Relaxed crystal structures

YSc(BO3)2 (C2), relaxed in r2SCAN:
{"group": "C2", "cell": {"a": 6.235, "b": 4.32, "c": 8.174, "beta": 90.06}, "sites": [["Y", "2a", 0, 0, 0], ["Sc", "2b", 0, 0.0496, 0.5], ["B", "4c", 0.6392, 0.0784, 0.2622], ["O", "4c", 0.5791, 0.3826, 0.2663], ["O", "4c", 0.6635, 0.9526, 0.1071], ["O", "4c", 0.6824, 0.9305, 0.4067]]}

YSc(BO3)2 (P-1), relaxed in r2SCAN:
{"group": "P-1", "cell": {"a": 6.48, "b": 6.286, "c": 9.386, "alpha": 109.64, "beta": 109.62, "gamma": 60.21}, "sites": [["Sc", "1c", 0, 0.5, 0], ["Y", "1f", 0.5, 0, 0.5], ["Sc", "2i", 0.817, 0.3453, 0.5015], ["Y", "2i", 0.6604, 0.1677, 0.0015], ["B", "2i", 0.083, 0.1733, 0.2513], ["B", "2i", 0.8471, 0.9211, 0.2601], ["B", "2i", 0.3203, 0.6689, 0.2496], ["O", "2i", 0.0318, 0.232, 0.1017], ["O", "2i", 0.7921, 0.9699, 0.4074], ["O", "2i", 0.1399, 0.3333, 0.3917], ["O", "2i", 0.6887, 0.8724, 0.1161], ["O", "2i", 0.4827, 0.5987, 0.3918], ["O", "2i", 0.3723, 0.5104, 0.1036], ["O", "2i", 0.0828, 0.6955, 0.2548], ["O", "2i", 0.2984, 0.9189, 0.2488], ["O", "2i", 0.8684, 0.1517, 0.2611]]}

YSc(BO3)2 (P-1), relaxed in r2SCAN:
{"group": "P-1", "cell": {"a": 6.384, "b": 6.401, "c": 9.354, "alpha": 109.48, "beta": 109.33, "gamma": 60.12}, "sites": [["Y", "1c", 0, 0.5, 0], ["Sc", "1f", 0.5, 0, 0.5], ["Sc", "2i", 0.8273, 0.3515, 0.4995], ["Y", "2i", 0.6609, 0.1689, 0.0013], ["B", "2i", 0.0837, 0.1637, 0.2559], ["B", "2i", 0.8419, 0.9205, 0.2654], ["B", "2i", 0.331, 0.6758, 0.2594], ["O", "2i", 0.0336, 0.2164, 0.1054], ["O", "2i", 0.7767, 0.9677, 0.4095], ["O", "2i", 0.1283, 0.3295, 0.3946], ["O", "2i", 0.6872, 0.8708, 0.1172], ["O", "2i", 0.4974, 0.6077, 0.399], ["O", "2i", 0.3845, 0.5211, 0.1111], ["O", "2i", 0.0882, 0.6998, 0.2661], ["O", "2i", 0.307, 0.9219, 0.2606], ["O", "2i", 0.8643, 0.1425, 0.2639]]}
